Relaxed structures: TiAl3

In TiAl3, every Ti atom was replaced by Nb or Ta. Each began in the structure of TiAl3, and the atoms and the lattice relaxed within its symmetry.

TiAl3 (Pm-3m), relaxed in vdW-DF3-opt1 (Quantum ESPRESSO):
{"group": "Pm-3m", "cell": {"a": 3.968}, "sites": [["Al", "3c", 0, 0.5, 0.5], ["Ti", "1a", 0, 0, 0]]}

NbAl3 (Pm-3m), relaxed in vdW-DF3-opt1 (Quantum ESPRESSO):
{"group": "Pm-3m", "cell": {"a": 3.988}, "sites": [["Al", "3c", 0, 0.5, 0.5], ["Nb", "1a", 0, 0, 0]]}

NbAl3 (Pm-3m), relaxed in HSE06 (VASP):
{"group": "Pm-3m", "cell": {"a": 3.967}, "sites": [["Al", "3c", 0, 0.5, 0.5], ["Nb", "1a", 0, 0, 0]]}

NbAl3 (Pm-3m), relaxed in LDA (SIESTA):
{"group": "Pm-3m", "cell": {"a": 3.932}, "sites": [["Al", "3c", 0, 0.5, 0.5], ["Nb", "1a", 0, 0, 0]]}

TaAl3 (Pm-3m), relaxed in r2SCAN (VASP):
{"group": "Pm-3m", "cell": {"a": 3.969}, "sites": [["Al", "3c", 0, 0.5, 0.5], ["Ta", "1a", 0, 0, 0]]}

TaAl3 (Pm-3m), relaxed in PBEsol (VASP):
{"group": "Pm-3m", "cell": {"a": 3.97}, "sites": [["Al", "3c", 0, 0.5, 0.5], ["Ta", "1a", 0, 0, 0]]}

TaAl3 (Pm-3m), relaxed in vdW-DF3-opt1 (Quantum ESPRESSO):
{"group": "Pm-3m", "cell": {"a": 3.991}, "sites": [["Al", "3c", 0, 0.5, 0.5], ["Ta", "1a", 0, 0, 0]]}

TaAl3 (Pm-3m), relaxed in LDA (ABINIT):
{"group": "Pm-3m", "cell": {"a": 3.929}, "sites": [["Al", "3c", 0, 0.5, 0.5], ["Ta", "1a", 0, 0, 0]]}

TaAl3 (Pm-3m), relaxed in SCAN (GPAW):
{"group": "Pm-3m", "cell": {"a": 3.962}, "sites": [["Al", "3c", 0, 0.5, 0.5], ["Ta", "1a", 0, 0, 0]]}

TaAl3 (Pm-3m), relaxed in HSE06 (VASP):
{"group": "Pm-3m", "cell": {"a": 3.971}, "sites": [["Al", "3c", 0, 0.5, 0.5], ["Ta", "1a", 0, 0, 0]]}
